Relaxed surfaces of Cu6ZnO8 (Fm-3m)

Miller indices refer to the conventional cell with roughly a = 9.1 Å. A slab's termination, or an adsorbate's site, needn't be the most stable one. Unless it was free, the lattice is the bulk crystal's, which may come from another functional.

A (111) slab with O added as an adsorbate (Cu12O17Zn2), relaxed in RPBE with the first 15 atoms held:
31
Lattice="6.5278 0 0 3.2637 5.6533 0 0 0 23.2923" pbc="T T F"
O 1.849 1.067 6.001
O 4.679 1.067 6.001
O 3.264 3.519 6.001
Zn 0 0 6.632
Cu 3.264 0.031 6.628
Cu 1.659 2.811 6.628
Cu 4.869 2.811 6.628
O 6.528 2.158 7.313
O 5.133 4.574 7.313
O 7.923 4.574 7.313
O 0.001 0 8.836
Cu 6.528 1.884 9.239
Cu 4.896 4.711 9.239
Cu 8.159 4.711 9.239
O 6.527 3.768 9.642
O 6.526 1.631 11.169
O 4.702 4.877 11.155
O 8.351 4.877 11.155
Zn 6.527 3.799 11.832
Cu 1.655 0.955 11.943
Cu 4.869 0.955 11.942
Cu 3.263 3.812 11.89
O 1.833 2.749 12.632
O 4.691 2.748 12.634
O 3.261 0.248 12.815
O 6.53 3.35 14.48
Cu 1.747 2.705 14.585
Cu 4.788 2.703 14.585
Cu 3.251 0.371 14.842
O 3.267 2.135 15.403
O 6.498 4.319 15.558

A (111) slab with O added as an adsorbate (Cu12O17Zn2), relaxed in RPBE with the first 15 atoms held:
31
Lattice="6.5278 0 0 3.2637 5.6533 0 0 0 23.2923" pbc="T T F"
O 1.849 1.067 6.001
O 4.679 1.067 6.001
O 3.264 3.519 6.001
Zn 0 0 6.632
Cu 3.264 0.031 6.628
Cu 1.659 2.811 6.628
Cu 4.869 2.811 6.628
O 6.528 2.158 7.313
O 5.133 4.574 7.313
O 7.923 4.574 7.313
O 0.001 0 8.836
Cu 6.528 1.884 9.239
Cu 4.896 4.711 9.239
Cu 8.159 4.711 9.239
O 6.527 3.768 9.642
O 6.538 1.628 11.16
O 4.678 4.848 11.16
O 8.373 4.834 11.168
Zn 6.527 3.769 11.796
Cu 1.638 0.946 11.947
Cu 4.902 0.954 11.948
Cu 3.277 3.768 11.948
O 3.261 0.217 12.732
O 1.818 2.716 12.732
O 4.749 2.742 12.716
Cu 3.288 0.086 14.675
Cu 4.727 2.729 14.712
Cu 1.719 2.804 14.675
O 6.425 3.71 14.663
O 3.222 1.861 15.345
O 7.101 4.1 15.922

A (111) slab with O added as an adsorbate (Cu12O17Zn2), relaxed in RPBE with the first 15 atoms held:
31
Lattice="6.5278 0 0 3.2637 5.6533 0 0 0 23.2923" pbc="T T F"
O 1.849 1.067 6.001
O 4.679 1.067 6.001
O 3.264 3.519 6.001
Zn 0 0 6.632
Cu 3.264 0.031 6.628
Cu 1.659 2.811 6.628
Cu 4.869 2.811 6.628
O 6.528 2.158 7.313
O 5.133 4.574 7.313
O 7.923 4.574 7.313
O 0.001 0 8.836
Cu 6.528 1.884 9.239
Cu 4.896 4.711 9.239
Cu 8.159 4.711 9.239
O 6.527 3.768 9.642
O 6.527 1.64 11.147
O 4.665 4.816 11.153
O 8.39 4.816 11.153
Cu 1.637 0.928 11.879
Cu 4.89 0.928 11.878
Cu 3.263 3.738 11.903
Zn 6.526 3.74 11.933
O 3.264 0.219 12.595
O 1.873 2.684 12.655
O 4.653 2.683 12.654
O 6.527 3.778 14.259
Cu 6.528 5.61 14.518
Cu 1.473 2.437 14.582
Cu 5.054 2.435 14.583
O 3.263 1.706 15.112
O 6.528 1.634 15.439

A (111) slab with OH added as an adsorbate (Cu12HO17Zn2), relaxed in RPBE with the first 15 atoms held:
32
Lattice="6.5278 0 0 3.2637 5.6533 0 0 0 23.2923" pbc="T T F"
O 1.849 1.067 6.001
O 4.679 1.067 6.001
O 3.264 3.519 6.001
Zn 0 0 6.632
Cu 3.264 0.031 6.628
Cu 1.659 2.811 6.628
Cu 4.869 2.811 6.628
O 6.528 2.158 7.313
O 5.133 4.574 7.313
O 7.923 4.574 7.313
O 0.001 0 8.836
Cu 6.528 1.884 9.239
Cu 4.896 4.711 9.239
Cu 8.159 4.711 9.239
O 6.527 3.768 9.642
O 4.689 4.83 11.149
O 6.495 1.633 11.151
O 8.36 4.865 11.151
Cu 1.621 0.95 11.866
Cu 4.869 0.957 11.918
Cu 3.251 3.774 11.866
Zn 6.509 3.779 11.947
O 1.834 2.71 12.565
O 3.248 0.28 12.668
O 4.644 2.7 12.668
O 6.545 3.757 14.221
Cu 8.142 2.836 14.498
Cu 2.946 0.05 14.594
Cu 4.693 3.073 14.593
O 3.129 1.96 15.114
O 4.91 4.699 15.806
H 4.13 5.145 16.176

A (111) slab with OH added as an adsorbate (Cu12HO17Zn2), relaxed in RPBE with the first 15 atoms held:
32
Lattice="6.5278 0 0 3.2637 5.6533 0 0 0 23.2923" pbc="T T F"
O 1.849 1.067 6.001
O 4.679 1.067 6.001
O 3.264 3.519 6.001
Zn 0 0 6.632
Cu 3.264 0.031 6.628
Cu 1.659 2.811 6.628
Cu 4.869 2.811 6.628
O 6.528 2.158 7.313
O 5.133 4.574 7.313
O 7.923 4.574 7.313
O 0.001 0 8.836
Cu 6.528 1.884 9.239
Cu 4.896 4.711 9.239
Cu 8.159 4.711 9.239
O 6.527 3.768 9.642
O 4.691 4.849 11.148
O 8.364 4.849 11.148
O 6.527 1.619 11.153
Cu 1.641 0.944 11.922
Cu 4.887 0.944 11.922
Cu 3.263 3.776 11.853
Zn 6.527 3.777 11.923
O 1.852 2.721 12.608
O 4.675 2.721 12.608
O 3.264 0.212 12.752
O 6.528 3.715 14.388
Cu 1.666 2.803 14.565
Cu 4.861 2.803 14.566
Cu 3.267 0.014 14.689
O 3.264 1.921 15.069
O 6.539 5.314 16.486
H 3.275 0.533 16.921
